Relaxed surfaces of KLuO2 (R-3m)

Miller indices refer to the conventional cell with roughly a = 3.4 Å, c = 18.4 Å. A slab's termination, or an adsorbate's site, needn't be the most stable one. Unless it was free, the lattice is the bulk crystal's, which may come from another functional.

A (10-14) slab (6 K, 6 Lu and 12 O atoms), relaxed in r2SCAN+rVV10:
24
Lattice="3.3671 0 0 0 7.2711 0 0 0 28.2999" pbc="T T F"
K 1.684 2.576 7.73
O 0 4.798 7.908
O 0 0.423 8.215
Lu 1.684 6.16 8.15
O 1.684 6.328 10.265
Lu 0 0.583 10.436
K 0 4.13 10.47
O 1.684 2.019 10.664
O 0 0.607 12.696
Lu 1.684 2.078 12.926
K 1.684 5.723 12.907
O 0 3.56 13.139
O 1.684 2.152 15.161
Lu 0 3.634 15.374
K 0 7.26 15.393
O 1.684 5.105 15.604
O 0 3.693 17.636
K 1.684 1.582 17.83
Lu 1.684 5.128 17.864
O 0 6.655 18.035
O 1.684 5.289 20.085
Lu 0 6.823 20.15
O 1.684 0.914 20.392
K 0 3.136 20.57

A (0001) slab (6 K, 6 Lu and 12 O atoms), relaxed in r2SCAN+rVV10:
24
Lattice="3.3671 0 0 0 5.832 0 0 0 33.9929" pbc="T T F"
K 0 0.11 8.066
O 1.684 4.927 9.68
O 0 1.89 9.787
Lu 0 3.864 10.784
Lu 1.684 0.983 10.927
O 1.684 2.95 11.967
O 0 5.799 12.017
K 0 1.958 13.939
K 1.684 4.843 13.917
O 1.684 0.973 15.857
O 0 3.887 15.863
Lu 0 0 16.996
Lu 1.684 2.916 16.996
O 0 1.945 18.13
O 1.684 4.859 18.136
K 1.684 0.989 20.076
K 0 3.874 20.054
O 0 0.033 21.976
O 1.684 2.882 22.026
Lu 1.684 4.849 23.066
Lu 0 1.968 23.209
O 0 3.942 24.206
O 1.684 0.905 24.313
K 0 5.722 25.926

A (10-17) slab (14 K, 14 Lu and 28 O atoms), relaxed in r2SCAN+rVV10:
56
Lattice="6.7343 0 0 -1.6836 9.1677 0 0 0 29.2404" pbc="T T F"
K 5.051 8.706 7.638
O -0.058 7.051 8.617
O 3.427 7.052 8.619
Lu 1.684 5.658 8.923
Lu 5.053 5.567 9.023
O 0.025 4.209 9.095
O 3.343 4.222 9.106
K 5.009 2.15 9.626
K 1.718 2.179 9.616
O -0.002 0.17 10.435
O 3.369 0.174 10.54
Lu 0.011 7.896 10.673
Lu 3.358 7.891 10.676
O 1.682 6.381 10.919
O 5.053 6.362 10.986
K 0.021 4.322 11.757
K 3.346 4.327 11.762
O 1.684 2.321 12.473
O 5.051 2.327 12.461
Lu 0 0.85 12.64
Lu 3.367 0.844 12.658
O -0.01 8.532 12.834
O 3.378 8.53 12.84
K 1.679 6.511 13.643
K 5.055 6.516 13.648
O 3.363 4.472 14.435
O 0.004 4.476 14.458
Lu 1.684 2.986 14.627
Lu 5.05 2.996 14.613
O -0.004 1.505 14.783
O 3.372 1.51 14.805
K -0.004 8.633 15.592
K 3.371 8.638 15.597
O 1.673 6.62 16.401
O 5.061 6.618 16.406
Lu 0 5.132 16.6
Lu 3.367 5.138 16.582
O 1.684 3.655 16.78
O 5.051 3.66 16.768
K -0.021 1.66 17.484
K 3.388 1.655 17.478
O -0.002 8.787 18.254
O 3.369 8.768 18.321
Lu 1.693 7.258 18.564
Lu 5.04 7.253 18.568
O 3.365 5.808 18.7
O 0.002 5.812 18.806
K 1.725 3.832 19.614
K 5.016 3.803 19.624
O -0.025 1.773 20.145
O 3.391 1.759 20.134
Lu 1.682 0.415 20.217
Lu 5.05 0.324 20.318
O 1.624 8.098 20.622
O 5.109 8.098 20.623
K -0.001 6.444 21.603

A (10-14) slab (9 K, 9 Lu and 18 O atoms), relaxed in r2SCAN+rVV10 with the first 12 atoms held:
36
Lattice="3.3671 0 0 0 7.2711 0 0 0 35.6922" pbc="T T F"
O 1.684 2.149 15.172
K 0 0 15.382
Lu 0 3.636 15.382
O 1.684 5.122 15.592
O 0 3.708 17.636
K 1.684 1.559 17.846
Lu 1.684 5.195 17.846
O 0 6.681 18.056
O 1.684 5.268 20.101
K 0 3.119 20.31
Lu 0 6.754 20.31
O 1.684 0.969 20.52
K 1.684 2.575 7.738
O 0 4.797 7.914
O 0 0.422 8.22
Lu 1.684 6.159 8.157
O 1.684 6.328 10.272
Lu 0 0.584 10.442
K 0 4.13 10.477
O 1.684 2.02 10.669
O 0 0.609 12.701
Lu 1.684 2.08 12.931
K 1.684 5.722 12.91
O 0 3.559 13.144
O 0 6.831 22.548
Lu 1.684 1.039 22.762
K 1.684 4.667 22.782
O 0 2.51 22.991
O 1.684 1.099 25.023
K 0 6.26 25.215
Lu 0 2.535 25.25
O 1.684 4.061 25.42
O 0 2.696 27.472
Lu 1.684 4.231 27.536
O 0 5.593 27.778
K 1.684 0.544 27.954
